Relaxed structures from a DFT study of the aqueous equilibrium [WF5(OH)] ⇌ [WOF5]⁻ + H⁺

They can include metastable forms and fragments. Learned potentials proposed many of the starting structures.

A dissolved species (5 F, 1 H, 1 O and 1 W atoms, singlet), relaxed in B3LYP-D4 in a continuum of water:
8
pbc="F F F"
W 0.013 -0.082 0.254
F 1.877 0.053 0.332
F -0.136 1.649 0.948
F 0.165 -1.892 -0.197
F 0.12 -0.657 2.053
F -1.838 -0.293 0.432
O -0.08 0.462 -1.449
H -0.121 0.761 -2.375

A dissolved species (5 F, 3 H, 2 O and 1 W atoms, singlet), relaxed in B3LYP-D4 in a continuum of water:
11
pbc="F F F"
W -0.588 -0.39 -0.023
F 0.123 -2.108 -0.368
F 0.126 0.023 -1.762
F 0.046 -0.775 1.737
F -1.963 -0.911 -1.232
F -2.165 -0.539 1.031
O 1.587 0.052 0.124
O -0.759 1.426 0.17
H -0.221 2.183 -0.126
H 1.924 0.674 -0.546
H 1.89 0.366 0.995

A dissolved species (5 F, 1 O and 1 W atoms, charge -1, singlet), relaxed in B3LYP-D4 in a continuum of water:
7
pbc="F F F"
W 0.13 -0.059 -0.04
F 0.316 1.533 -1.058
F -1.619 0.732 0.506
F 0.798 0.857 1.483
F -0.873 -0.823 -1.46
F -0.39 -1.504 1.075
O 1.637 -0.736 -0.505

A dissolved species with 12 outer waters (5 F, 24 H, 13 O and 1 W atoms, charge -1, singlet), relaxed in B3LYP-D4 in a continuum of water:
43
pbc="F F F"
W 1.655 2.126 -1.403
F 0.384 3.141 -0.445
F 0.268 0.637 -1.195
F 2.309 1.44 0.244
F 0.716 2.471 -3.004
F 2.621 0.756 -2.299
O 2.825 3.355 -1.583
O -2.46 -2.033 -2.503
H -2.472 -1.048 -2.407
H -3.305 -2.331 -2.133
O 2.151 -2.086 -1.505
H 1.213 -2.379 -1.362
H 2.095 -1.183 -1.855
O 1.005 0.959 2.835
H 1.251 -0.005 2.909
H 1.572 1.296 2.122
O -2.429 2.582 -4.269
H -2.412 1.911 -3.546
H -3.33 2.542 -4.62
O -0.342 -3.045 -1.017
H -1.093 -2.676 -1.539
H -0.559 -2.845 -0.078
O -2.276 0.7 -2.24
H -2.756 1.008 -1.431
H -1.336 0.706 -1.968
O -0.853 -2.34 1.627
H -1.617 -2.729 2.079
H -1.073 -1.382 1.495
O 3.42 -1.892 0.9
H 3.99 -2.672 0.966
H 2.963 -1.981 0.023
O -3.401 1.461 0.164
H -3.41 2.423 0.28
H -2.611 1.147 0.667
O 1.555 -1.691 2.913
H 0.72 -2.035 2.527
H 2.229 -1.807 2.199
O -1.117 0.325 1.166
H -0.627 0.379 0.32
H -0.47 0.657 1.833
O 1.423 2.315 5.208
H 1.31 1.817 4.364
H 2.271 2.008 5.562

A dissolved species with 12 outer waters (5 F, 24 H, 13 O and 1 W atoms, charge -1, singlet), relaxed in B3LYP-D4 in a continuum of water:
43
pbc="F F F"
W 0.795 -2.541 0.622
F -0.735 -1.442 0.522
F 0.554 -2.342 2.606
F 1.891 -1.017 0.802
F -0.313 -4.057 0.848
F 2.291 -3.61 1.112
O 0.999 -2.72 -1.077
O 1.01 4.433 1.567
H 0.256 4.889 1.971
H 0.905 3.48 1.829
O 0.785 1.762 2.072
H 0.584 1.505 1.148
H -0.053 1.567 2.558
O 4.754 -2.731 -0.459
H 4.07 -3.101 0.121
H 4.251 -2.186 -1.105
O 3.223 -1.257 -2.324
H 2.374 -1.666 -2.078
H 3.127 -0.329 -2.06
O -3.441 -0.406 -1.063
H -4.247 -0.201 -1.559
H -2.702 -0.266 -1.703
O -1.238 0.082 -2.666
H -1.44 0.648 -3.426
H -0.861 -0.751 -3.05
O 0.742 4.135 -1.155
H 0.815 4.335 -0.187
H 0.004 4.679 -1.469
O 0.015 1.515 -0.631
H -0.314 1 -1.401
H 0.247 2.414 -0.961
O -2.503 1.639 0.606
H -1.606 1.676 0.201
H -2.949 0.924 0.099
O -1.684 1.243 3.201
H -1.721 0.288 3.44
H -2.089 1.308 2.303
O -1.666 -1.448 3.931
H -0.886 -1.814 3.464
H -2.422 -1.931 3.563
O -0.185 -2.246 -3.614
H -0.882 -2.894 -3.798
H 0.248 -2.568 -2.799
